Relaxed structures: amorphous SiO2/HfO2 with an oxide layer of 75% Te and 25% Nb

Each slab has the added oxide between SiO2 below and HfO2 above. Learned potentials melted, quenched and relaxed it. DFT then relaxed only its middle, for up to 12 steps.

A slab (Hf24Nb2O113Si24Te6), relaxed in r2SCAN:
169
Lattice="10.5 0 0 0 10.5 0 0 0 30" pbc="T T F"
O 7.79 6.24 5.19
O 4.939 6.402 5.242
O 10.41 6.859 5.18
O 6.233 4.165 5.415
O 9.533 4.225 5.52
O 2.525 7.428 5.565
O 0.733 9.463 5.551
O 2.498 0.951 5.73
Si 6.339 5.727 5.745
O 10.414 1.648 5.837
O 7.831 2.153 5.812
Si 9.263 5.832 5.773
Si 0.988 7.881 5.9
O 5.089 1.95 5.974
Si 1.001 0.464 6.178
Si 9.294 2.764 6.246
Si 6.422 2.822 6.283
Si 3.802 6.824 6.357
Si 3.625 1.691 6.642
O 2.949 3.075 7.128
O 4.55 7.909 7.322
O 3.467 5.588 7.39
O 6.349 5.993 7.352
O 9.305 6.053 7.397
O 0.857 7.606 7.503
O 1.061 4.887 7.74
O 0.977 0.293 7.784
O 7.126 8.416 7.827
O 3.947 0.714 7.875
O 9.174 3.035 7.87
O 6.599 3.22 7.87
Si 2.572 4.368 8.003
Si 0.24 6.236 8.133
Si 5.906 7.375 8.057
O 9.079 9.995 8.515
O 6.504 0.295 8.62
Si 7.905 3.385 8.847
Si 7.565 9.588 8.846
Si 0.063 10.389 9.025
Si 4.97 0.582 9.137
O 2.685 4.025 9.566
O 5.644 7.138 9.627
O 7.97 4.798 9.669
O 0.166 6.406 9.712
O 0.768 9.222 9.896
O 10.483 1.182 9.968
O 7.971 2.267 10.004
O 4.446 9.79 9.956
O 4.897 1.837 10.215
O 7.446 8.914 10.351
Si 6.437 7.742 10.904
Si 2.352 3.885 11.154
Si 8.029 5.154 11.27
Si 0.348 6.209 11.303
Si 0.313 1.432 11.52
O 1.403 2.612 11.539
Si 1.163 9.055 11.459
Si 4.182 9.425 11.506
Si 7.981 2.275 11.619
O 1.631 5.275 11.621
O 7.178 6.487 11.604
O 2.736 8.753 11.668
O 9.528 5.427 11.802
O 3.737 3.617 11.913
O 5.364 8.398 11.94
O 0.444 7.689 11.983
O 6.855 1.219 12.063
O 7.521 3.805 12.057
O 9.436 1.917 12.231
Te 4.995 2.023 12.165
O 0.785 10.492 12.166
O 4.169 0.289 12.415
O 2.019 3.238 14.921
Te 6.58 9.743 14.891
O 6.459 1.43 15.005
O 6.679 7.728 14.995
Te 2.201 5.234 15.694
Te 1.749 1.651 15.856
Te 6.921 2.939 16.001
O 8.052 9.803 16.001
O 5.133 9.725 16.102
O 0.448 5.175 16.334
Nb 6.754 6.795 16.642
O 3.49 1.596 16.675
O 8.583 2.489 16.659
O 2.515 6.873 16.686
O 2.101 9.616 16.933
O 8.279 5.76 16.994
O 5.14 6.095 17.027
O 3.119 4.393 17.18
O 0.837 2.345 17.307
O 5.86 2.701 17.539
Hf 3.946 10.118 17.636
O 10.253 7.976 17.676
O 10.277 10.445 17.807
O 6.902 8.101 17.883
Si 0.859 9.211 17.89
Hf 8.508 9.331 17.991
Hf 10.075 5.774 18.058
Hf 9.611 1.928 18.395
Hf 4.031 3.02 18.425
Hf 3.482 6.434 18.354
O 7.9 0.668 18.51
O 4.146 8.363 18.686
O 9.692 3.944 18.872
O 3.085 1.1 19.049
O 1.494 5.777 18.96
O 5.492 10.409 19.024
O 4.604 4.87 19.27
O 1.509 9.04 19.343
O 2.352 3.361 19.853
O 8.576 8.859 19.899
Nb 6.668 1.169 20.027
O 0.335 1.505 20.038
O 9.032 6.095 20.02
O 5.282 2.366 20.091
O 8.194 2.358 20.201
Hf 5.199 8.913 20.487
Te 2.073 1.638 20.61
O 3.218 6.86 20.59
O 6.056 7.184 20.748
Hf 8.887 4.191 20.774
Hf 1.835 5.213 20.89
Hf 5.295 5.409 21.087
Hf 1.899 8.43 21.172
O 0.629 6.858 21.325
Hf 9.308 7.777 21.276
O 6.609 10.267 21.321
O 3.602 9.539 21.537
O 0.164 4.284 21.628
O 7.056 4.607 21.577
O 3.579 4.609 21.747
O 0.114 9.329 21.683
O 1.845 3.059 23.287
O 5.343 3.058 23.286
O 8.844 3.058 23.288
O 1.842 8.309 23.288
O 5.344 8.309 23.29
O 8.844 8.309 23.29
O 1.845 0.334 23.483
O 5.346 0.333 23.482
O 8.844 0.333 23.487
O 1.847 5.584 23.48
O 5.343 5.583 23.483
O 8.845 5.582 23.486
Hf 0.096 4.47 23.771
Hf 3.595 4.469 23.771
Hf 7.093 4.47 23.771
Hf 0.094 9.719 23.774
Hf 3.594 9.721 23.771
Hf 7.094 9.719 23.776
Hf 1.846 1.806 24.87
Hf 5.345 1.804 24.87
Hf 8.844 1.805 24.871
Hf 1.846 7.054 24.87
Hf 5.344 7.054 24.872
Hf 8.845 7.054 24.872
O 0.095 3.096 25.241
O 3.594 3.098 25.243
O 7.09 3.096 25.242
O 0.094 8.344 25.244
O 3.591 8.348 25.242
O 7.094 8.347 25.247
O 0.095 0.657 25.297
O 3.596 0.657 25.296
O 7.093 0.657 25.301
O 0.098 5.904 25.296
O 3.595 5.907 25.299
O 7.093 5.908 25.296

A slab (Hf24Nb2O113Si24Te6), relaxed in r2SCAN:
169
Lattice="10.5 0 0 0 10.5 0 0 0 30" pbc="T T F"
O 7.074 5.351 5.25
O 8.519 3.264 5.321
O 4.987 6.878 5.41
O 9.658 9.838 5.441
O 0.181 1.954 5.589
O 0.359 4.674 5.601
O 10.15 7.222 5.612
O 5.812 2.971 5.688
O 3.707 4.437 5.724
O 2.232 6.563 5.679
O 7.643 7.976 5.69
Si 7.146 3.866 5.918
Si 6.57 6.749 5.9
Si 9.993 3.36 6.012
Si 3.713 6.039 6.072
Si 9.18 8.419 6.117
Si 0.029 0.477 6.241
Si 0.732 6.16 6.181
O 3.584 1.677 6.333
Si 4.358 3.107 6.422
O 1.559 10.446 6.449
Si 2.772 0.63 7.291
O 7.267 3.893 7.543
O 6.54 6.491 7.488
O 9.819 3.483 7.624
O 9.779 0.637 7.685
O 3.912 6.239 7.676
O 9.44 8.628 7.736
O 0.684 6.24 7.811
O 3.672 9.899 7.893
O 4.418 3.445 7.992
O 2.139 1.494 8.519
Si 8.556 4.02 8.498
Si 5.299 6.483 8.5
O 8.817 5.601 8.821
Si 9.726 9.904 8.762
O 5.186 7.973 9.149
Si 10.307 6.224 9.166
Si 4.165 9.231 9.27
Si 4.583 3.839 9.572
O 5.432 5.252 9.569
O 8.416 10.1 9.675
O 0.536 10.193 9.665
O 8.423 3.067 9.798
Si 1.356 1.105 9.894
O 9.958 7.571 10.031
O 2.821 8.7 9.996
O 4.88 10.446 10.037
O 0.821 5.404 10.145
O 0.447 2.404 10.204
O 5.329 2.578 10.318
O 3.198 4.202 10.41
Si 9.517 2.623 10.922
Si 5.429 1.094 11.021
Si 2.131 5.227 11.1
O 2.299 0.848 11.163
Si 8.325 10.427 11.261
O 6.854 0.522 11.53
O 2.863 6.637 11.5
Si 2.497 8.231 11.511
Si 9.965 7.874 11.644
O 9.246 1.204 11.654
O 9.512 3.843 11.96
O 0.955 8.397 11.982
O 8.865 9.042 11.972
O 4.552 1.129 12.386
Si 3.09 0.402 12.513
O 1.41 4.762 12.511
O 9.763 6.467 12.455
O 3.325 9.261 12.457
Si 10.303 4.954 12.798
O 2.394 0.899 13.847
O 7.57 3.002 14.175
O 9.986 4.662 14.372
O 7.336 0.083 14.65
O 4.828 3.275 14.936
O 1.722 9.147 14.98
Nb 6.147 1.69 15.119
O 9.424 8.527 15.11
O 4.658 0.647 15.456
Te 8.673 3.747 15.472
Te 0.777 7.698 15.62
Hf 2.678 0.293 15.74
Te 3.246 3.909 15.713
O 9.729 2.249 15.864
Te 8.583 10.006 15.954
O 2.703 6.876 16.083
O 2.413 2.312 16.303
O 6.895 2.042 16.653
O 1.061 0.409 17.078
Te 4.086 7.606 17.11
O 7.416 9.037 17.058
O 3.659 9.446 17.161
O 4.026 4.399 17.337
O 0.468 4.078 17.394
O 0.667 8.216 17.396
Nb 0.331 2.196 17.603
O 3.319 7.614 18.835
Hf 0.59 9.633 18.84
O 9.872 0.803 18.857
O 1.624 2.535 18.958
O 9.298 3.142 19.052
O 5.849 8.43 19.089
O 5.59 0.499 19.233
O 6.026 3.237 19.233
O 5.97 5.721 19.221
O 9.274 8.634 19.168
Te 7.492 9.538 19.212
O 9.35 5.726 19.322
O 2.354 0.014 19.413
Hf 4.323 4.438 19.368
O 2.365 5.253 19.427
Hf 0.524 4.439 19.533
Hf 4.152 9.665 19.613
Hf 7.653 4.419 19.685
O 0.895 8.158 20.327
O 3.915 2.888 20.571
Hf 2.223 1.636 20.747
Hf 5.853 1.818 20.701
Hf 9.383 1.785 20.741
Hf 2.451 6.888 20.708
Hf 9.474 7.189 20.689
Hf 5.857 7.07 20.755
O 7.581 8.266 20.817
O 7.639 0.532 21.11
O 7.694 3.043 21.091
O 0.54 3.055 21.054
O 4.222 5.662 21.146
O 4.107 8.243 21.073
O 0.507 0.45 21.199
O 4.085 0.474 21.246
O 0.602 5.815 21.21
O 7.604 5.772 21.223
O 2.357 1.632 22.855
O 5.862 1.629 22.855
O 9.359 1.632 22.858
O 2.356 6.883 22.857
O 5.861 6.879 22.852
O 9.362 6.88 22.852
O 5.86 4.352 23.045
O 5.861 9.601 23.048
O 9.359 9.603 23.049
O 2.36 4.353 23.052
O 9.361 4.352 23.054
O 2.359 9.605 23.054
Hf 0.608 0.219 23.341
Hf 4.11 0.217 23.337
Hf 7.61 0.218 23.339
Hf 0.61 5.468 23.341
Hf 4.11 5.467 23.336
Hf 7.611 5.466 23.335
Hf 2.36 2.88 24.441
Hf 5.86 2.881 24.438
Hf 9.359 2.881 24.445
Hf 2.359 8.131 24.442
Hf 5.86 8.129 24.438
Hf 9.359 8.13 24.438
O 0.609 1.586 24.816
O 4.109 1.584 24.81
O 7.61 1.586 24.814
O 0.607 6.836 24.815
O 4.112 6.833 24.811
O 7.611 6.835 24.808
O 0.61 4.029 24.868
O 4.111 4.026 24.863
O 7.606 4.029 24.865
O 0.607 9.278 24.866
O 4.111 9.276 24.865
O 7.608 9.277 24.866

A slab (Hf24Nb2O113Si24Te6), relaxed in r2SCAN:
169
Lattice="10.5 0 0 0 10.5 0 0 0 30" pbc="T T F"
O 1.726 0.815 5.34
O 8.563 4.352 5.394
O 4.494 1.259 5.539
O 8.873 7.211 5.473
O 9.904 9.843 5.461
O 7.326 1.817 5.664
O 9.898 2.016 5.698
O 2.766 3.223 5.721
O 5.592 3.574 5.945
Si 0.227 0.651 6.002
Si 2.967 1.622 6.032
Si 8.208 5.837 6.049
O 6.58 5.995 6.002
Si 8.563 2.838 6.079
Si 5.797 2.002 6.207
O 1.761 5.754 6.226
Si 9.53 8.482 6.289
Si 2.728 4.519 6.675
Si 5.654 4.928 6.81
O 0.451 7.987 6.843
O 4.114 5.325 6.936
Si 1.43 6.865 7.377
O 8.553 8.902 7.502
O 0.432 0.506 7.618
O 2.876 1.287 7.626
O 8.64 5.703 7.62
O 8.455 3.114 7.693
O 5.712 1.647 7.777
O 2.737 7.598 8.007
O 2.188 3.916 8.09
O 6.353 4.644 8.257
Si 7.969 4.474 8.467
Si 1.719 0.686 8.601
O 0.811 6.047 8.629
O 4.29 9.708 8.625
Si 5.386 0.424 8.817
O 6.681 10.021 8.92
Si 8.082 9.222 8.999
Si 3.087 8.734 9.111
Si 1.709 4.872 9.326
O 1.845 9.738 9.269
O 1.6 1.688 9.837
O 7.73 7.906 9.927
O 9.113 10.149 9.853
O 8.398 4.419 10.003
O 5.085 1.293 10.106
O 3.029 5.444 10.055
O 0.782 4.082 10.381
O 5.342 6.783 10.46
O 3.165 8.02 10.57
Si 0.774 2.552 10.899
Si 3.803 6.561 10.926
O 9.783 1.972 11.009
Si 8.885 0.626 11.144
Si 6.715 7.377 11.098
O 7.377 1.057 11.336
Si 5.814 1.774 11.475
O 6.503 3.354 11.517
Si 7.694 4.457 11.456
O 7.373 6.039 11.75
O 4.324 2.767 11.888
O 6.454 8.552 12.209
O 1.481 2.468 12.364
O 5.309 0.563 12.528
O 3.655 6.133 12.467
O 9.5 10.316 12.457
O 8.465 4.074 12.853
Te 10.422 8.691 12.893
Te 3.187 2.241 13.221
Si 5.688 9.624 13.218
O 4.287 9.021 13.737
O 1.442 9.334 13.679
Si 3.911 5.41 13.898
O 3.046 3.976 14.023
O 5.482 4.95 13.97
Nb 7.023 3.88 14.152
O 9.441 8.072 14.379
O 6.415 2.147 14.484
O 6.606 10.036 14.54
O 3.458 6.317 15.104
Hf 3.018 9.741 15.075
O 9.607 0.004 15.303
O 1.818 1.004 15.263
O 4.407 0.68 15.379
Si 6.03 0.81 15.438
Te 0.044 1.59 15.456
O 7.792 4.329 15.649
Te 9.254 8.648 16.285
O 8.905 6.632 16.393
O 6.101 6.967 16.47
O 3.358 8.667 16.628
O 0.521 8.522 16.839
O 6.515 1.108 16.912
Hf 4.025 6.85 17.025
Te 3.744 3.091 17.14
O 4.447 4.787 17.107
O 0.128 1.775 17.267
Te 7.409 5.92 17.328
O 2.216 3.401 18.207
O 2.498 6.609 18.487
O 4.772 2.673 18.666
O 7.734 2.969 18.779
O 7.764 7.186 18.768
O 2.269 10.38 18.825
O 10.432 6.778 18.933
O 5.027 7.126 18.852
Hf 6.496 1.349 19.03
Hf 1.108 8.578 19.016
O 5.081 10.201 19.041
O 7.618 10.152 18.951
O 10.31 10.207 18.996
Hf 0.967 1.472 19.153
O 10.401 3.432 19.261
Hf 1.083 5.12 19.274
Hf 6.366 8.597 19.472
Nb 8.774 3.214 20.322
O 2.586 1.747 20.45
Hf 3.829 6.713 20.431
O 2.626 8.448 20.408
Hf 3.642 10.35 20.392
O 2.659 4.93 20.47
O 8.113 4.939 20.548
Hf 9.065 6.788 20.497
Hf 8.975 10.225 20.517
Hf 3.966 3.316 20.563
O 7.804 1.483 20.725
O 10.31 1.491 20.855
O 5.157 1.575 20.889
O 5.088 5.025 20.924
O 7.832 8.486 20.884
O 10.409 8.512 20.856
O 0.099 5.34 20.987
O 5.081 8.493 21.006
O 3.976 3.291 22.588
O 9.226 3.29 22.582
O 3.973 6.793 22.588
O 9.224 6.792 22.583
O 3.972 10.291 22.589
O 9.223 10.29 22.583
O 1.255 3.292 22.782
O 6.503 3.292 22.785
O 1.252 6.791 22.782
O 6.501 6.794 22.786
O 1.251 10.292 22.783
O 6.5 10.292 22.786
Hf 0.14 1.542 23.066
Hf 5.39 1.543 23.074
Hf 0.142 5.04 23.067
Hf 5.391 5.042 23.072
Hf 0.139 8.541 23.067
Hf 5.388 8.543 23.075
Hf 2.726 3.29 24.172
Hf 7.978 3.291 24.17
Hf 2.724 6.79 24.172
Hf 7.977 6.792 24.17
Hf 2.723 10.291 24.173
Hf 7.977 10.291 24.17
O 4.021 1.541 24.545
O 9.272 1.542 24.538
O 4.021 5.041 24.543
O 9.273 5.039 24.538
O 4.02 8.541 24.547
O 9.272 8.542 24.541
O 1.579 1.542 24.595
O 6.831 1.542 24.599
O 1.58 5.041 24.596
O 6.833 5.044 24.598
O 1.579 8.541 24.594
O 6.832 8.543 24.599

A slab (Hf24Nb2O113Si24Te6), relaxed in r2SCAN:
169
Lattice="10.5 0 0 0 10.5 0 0 0 30" pbc="T T F"
O 9.453 1.031 5.345
O 0.976 9.902 5.337
O 2.692 1.472 5.358
O 9.105 8.671 5.544
O 3.424 9.337 5.531
O 3.265 4.152 5.58
O 4.354 6.725 5.604
O 8.498 3.562 5.727
Si 9.963 10.041 5.857
O 0.69 3.065 5.976
O 5.934 4.643 6.015
Si 2.359 10.477 5.952
Si 9.647 2.476 6.14
Si 2.338 2.895 6.108
O 8.193 6.123 6.071
Si 4.397 5.188 6.218
Si 4.208 8.184 6.351
Si 7.524 4.675 6.455
O 5.645 8.907 6.629
Si 8.807 7.499 6.677
O 10.143 7.243 7.54
O 9.979 10.101 7.479
O 2.252 0.192 7.585
O 9.347 2.107 7.703
O 2.799 2.696 7.665
O 3.351 7.867 7.704
O 7.481 0.161 7.831
O 3.961 5.355 7.787
O 7.769 8.031 7.784
Si 6.704 9.219 7.814
O 7.533 4.379 8.042
Si 9.003 0.622 8.261
Si 2.952 1.328 8.529
Si 3.072 6.487 8.539
O 1.5 6.109 8.672
O 4.458 0.77 8.793
Si 10.46 6.573 8.998
O 6.037 9.247 9.276
O 9.44 5.343 9.395
Si 7.887 4.814 9.494
O 6.685 5.913 9.741
O 9.731 0.599 9.799
O 1.95 1.221 9.831
Si 5.285 0.014 9.956
O 3.547 6.972 10.039
O 7.604 3.447 10.326
O 10.287 7.596 10.267
Si 0.641 0.662 10.689
O 6.303 1.035 10.721
O 4.179 9.712 10.831
Si 4.011 8.103 11.112
Si 6.532 2.607 11.225
O 4.965 3.128 11.193
Si 6.589 6.473 11.254
O 8.149 6.773 11.47
O 0.953 9.715 11.483
O 5.498 7.625 11.555
Si 9.678 7.244 11.763
O 0.62 1.681 11.979
O 6.127 5.225 12.16
O 0.229 6.177 12.382
O 2.965 8.195 12.356
Te 4.126 4.287 12.504
O 7.127 2.773 12.704
O 2.913 2.827 12.81
Si 1.858 9.329 12.818
O 9.32 8.245 13.039
Si 1.771 1.745 13.143
O 2.517 0.274 13.221
O 7.017 9.183 13.275
O 9.176 4.432 13.491
Nb 7.246 4.42 13.771
Te 5.409 9.956 13.873
O 7.504 6.481 14.032
Si 7.995 8.051 14.035
O 5.075 4.08 14.08
O 1.261 8.716 14.223
Te 10.266 5.74 14.327
O 1.157 2.033 14.61
O 1.233 4.602 14.641
O 6.04 1.061 14.661
O 5.121 8.74 15.242
O 7.283 3.508 15.281
Si 1.472 3.272 15.622
O 8.039 8.492 15.577
O 3.051 3.336 16.015
O 9.257 5.008 16.058
Te 2.026 8.591 16.097
Te 7.051 1.592 16.279
O 4.106 6.095 16.259
O 1.181 6.994 16.635
O 6.774 6.294 16.878
Hf 6.381 8.306 16.865
O 0.89 9.778 16.933
O 5.775 2.779 17.042
O 0.674 3.243 16.986
Nb 4.194 4.529 16.968
O 6.304 10.441 17.003
Te 8.507 5.913 17.475
O 2.706 4.825 18.397
O 7.971 4.381 18.531
O 5.123 8.581 18.464
O 7.696 8.697 18.521
O 5.178 4.683 18.644
O 2.477 8.375 18.64
O 10.335 1.246 18.721
Hf 1.366 6.587 18.733
O 2.3 1.282 18.794
O 7.575 1.406 18.781
O 5.052 1.362 18.962
Hf 1.012 2.92 18.954
Hf 1.031 10.044 19.051
Hf 6.228 3.015 19.17
O 0.069 5.077 19.159
O 10.461 7.944 19.196
Hf 6.221 10.213 19.152
Hf 3.841 8.286 20.207
Hf 8.786 8.403 20.198
Hf 3.613 1.337 20.33
Hf 8.988 1.278 20.251
Hf 3.818 4.905 20.294
Hf 8.977 4.654 20.364
O 10.126 2.967 20.504
O 4.816 6.596 20.513
O 10.05 10.045 20.483
O 2.315 3.135 20.644
O 2.254 6.504 20.597
O 8.146 6.519 20.623
O 4.819 10.023 20.618
O 4.856 3.145 20.657
O 2.285 10.056 20.713
O 7.546 10.098 20.744
O 7.588 3.119 20.752
O 3.473 1.322 22.397
O 8.724 1.321 22.399
O 3.473 4.816 22.395
O 8.722 4.818 22.4
O 3.471 8.321 22.393
O 8.721 8.319 22.398
O 0.945 1.325 22.593
O 6.195 1.317 22.587
O 0.943 4.82 22.591
O 6.194 4.814 22.592
O 0.944 8.321 22.593
O 6.193 8.315 22.589
Hf 2.063 3.072 22.881
Hf 7.313 3.066 22.88
Hf 2.058 6.57 22.877
Hf 7.309 6.566 22.881
Hf 2.059 10.072 22.879
Hf 7.31 10.067 22.88
Hf 4.727 1.315 23.981
Hf 9.976 1.321 23.984
Hf 4.724 4.813 23.981
Hf 9.975 4.818 23.984
Hf 4.722 8.315 23.978
Hf 9.972 8.319 23.983
O 3.428 6.571 24.348
O 0.624 3.072 24.41
O 3.432 3.07 24.356
O 5.874 3.062 24.406
O 8.681 3.069 24.357
O 0.62 6.568 24.406
O 5.869 6.564 24.404
O 8.677 6.572 24.355
O 0.62 10.071 24.405
O 3.429 10.067 24.352
O 5.871 10.066 24.402
O 8.679 10.069 24.355

A slab (Hf24Nb2O113Si24Te6), relaxed in r2SCAN:
169
Lattice="10.5 0 0 0 10.5 0 0 0 30" pbc="T T F"
O 9.097 1.572 5.221
O 8.231 4.339 5.31
O 7.171 6.848 5.311
O 8.261 9.441 5.367
O 0.413 10.182 5.611
Si 9.341 0.075 5.872
Si 8.939 3.014 6.013
O 5.529 4.785 5.982
Si 7.1 5.345 5.992
Si 7.196 8.347 5.999
O 5.653 8.899 6.017
O 3.192 10.084 5.962
O 5.599 0.946 6.196
O 2.897 3.779 6.435
O 10.487 3.394 6.524
Si 4.717 10.113 6.582
Si 1.708 10.411 6.594
O 1.726 1.472 7.033
O 7.702 2.66 7.037
Si 4.393 4.19 7.04
Si 1.526 3.075 7.098
Si 6.295 1.896 7.334
O 9.164 0.213 7.49
O 7.702 8.119 7.529
O 7.541 5.536 7.551
O 5.116 2.912 7.736
O 1.435 9.415 7.851
O 4.487 10.1 8.191
O 4.138 5.215 8.273
O 6.744 0.899 8.525
Si 7.386 6.855 8.495
O 1.603 3.578 8.631
Si 8.28 0.438 8.81
O 5.848 6.997 8.994
O 9.079 1.672 9.499
Si 5.004 5.731 9.536
Si 1.545 9.341 9.47
O 6.142 4.603 9.848
O 8.335 6.672 9.771
Si 4.455 10.095 9.8
O 8.168 9.731 9.881
O 0.725 8.025 9.959
O 3.058 9.299 10.064
Si 1.59 3.732 10.212
O 0.883 0.116 10.265
O 4.482 1.129 10.338
O 5.641 9.313 10.533
O 1.695 5.293 10.578
Si 9.369 2.321 10.928
O 2.893 3.039 10.889
O 0.189 3.26 10.851
O 4.127 6.101 10.864
Si 7.128 9.525 11.158
O 8.062 3.172 11.321
Si 6.756 4.112 11.266
Si 4.223 2.283 11.43
Si 8.209 6.72 11.396
Si 0.451 7.712 11.537
Si 2.714 5.925 11.67
Si 0.444 0.093 11.843
O 5.488 3.244 11.813
O 7.559 8.117 11.85
O 9.776 6.636 11.87
O 9.797 1.214 12.047
O 7.294 5.494 11.971
O 7.219 0.317 12.094
O 1.903 7.268 12.146
O 10.457 9.098 12.224
O 1.666 0.37 12.844
O 3.945 1.591 12.867
O 2.812 5.014 13.014
Si 2.623 1.304 13.749
O 1.816 2.697 13.946
Te 6.474 0.795 13.96
Te 1.14 4.438 14.037
O 5.737 9.655 14.002
O 8.36 0.475 14.784
O 9.887 3.311 14.786
Te 3.321 8.509 14.892
O 2.976 0.61 15.129
Te 9.894 1.554 15.485
O 4.564 7.18 15.62
O 1.917 4.762 15.69
O 1.731 8.101 15.675
O 8.512 6.15 15.827
Te 9.2 7.965 16.001
O 6.038 0.944 16.05
O 4.306 2.864 16.362
O 7.404 8.641 16.413
O 4.2 9.367 16.403
O 8.78 1.946 16.904
Te 7.638 4.714 16.885
Hf 3.935 0.825 17.037
O 6.094 5.939 17.046
O 9.629 9.815 16.983
Hf 7.565 0.182 17.089
Nb 2.888 3.728 17.094
Nb 5.518 8.009 17.153
O 2.12 2.129 17.341
O 9.935 7.457 17.677
O 9.12 4.758 18.123
O 5.798 9.929 18.076
O 2.368 10.186 18.171
O 1.494 4.5 18.531
O 4.316 7.463 18.491
Hf 0.527 9.295 18.523
O 3.992 4.322 18.634
O 6.778 4.161 18.687
O 6.806 7.445 18.776
O 1.573 7.554 18.913
O 7.735 0.714 19.018
Hf 0.24 5.966 18.956
O 4.199 1.406 19.051
Hf 5.479 5.75 19.159
O 0.37 0.631 19.477
O 9.429 9.058 19.9
Hf 5.803 0.466 19.965
Hf 2.48 0.625 20.047
Hf 8.134 4.137 20.23
Hf 2.674 4.352 20.258
O 9.227 5.992 20.301
Hf 8.013 7.722 20.3
Hf 3.108 7.912 20.262
Hf 9.131 0.76 20.438
O 4.128 9.677 20.4
O 9.399 2.68 20.465
O 3.989 6.008 20.55
O 1.985 2.487 20.706
O 1.361 5.78 20.748
O 1.606 9.326 20.732
O 6.602 2.265 20.777
O 6.739 5.8 20.766
O 6.843 9.389 20.812
O 2.756 0.644 22.376
O 8.008 0.651 22.382
O 2.758 4.147 22.377
O 8.008 4.141 22.382
O 2.758 7.645 22.381
O 8.007 7.646 22.381
O 0.229 0.645 22.571
O 5.48 0.647 22.571
O 0.23 4.147 22.573
O 5.48 4.145 22.575
O 0.229 7.646 22.575
O 5.481 7.645 22.576
Hf 1.345 2.396 22.857
Hf 6.598 2.396 22.868
Hf 1.346 5.897 22.863
Hf 6.595 5.895 22.865
Hf 1.345 9.396 22.861
Hf 6.595 9.397 22.863
Hf 4.008 0.644 23.961
Hf 9.261 0.645 23.966
Hf 4.008 4.144 23.963
Hf 9.261 4.145 23.966
Hf 4.009 7.644 23.965
Hf 9.26 7.645 23.965
O 2.714 2.397 24.331
O 7.965 2.399 24.345
O 2.714 5.896 24.338
O 7.965 5.897 24.338
O 2.715 9.4 24.336
O 7.965 9.399 24.336
O 5.156 2.393 24.39
O 10.409 2.394 24.386
O 5.156 5.894 24.389
O 10.407 5.896 24.389
O 5.155 9.395 24.387
O 10.407 9.396 24.389
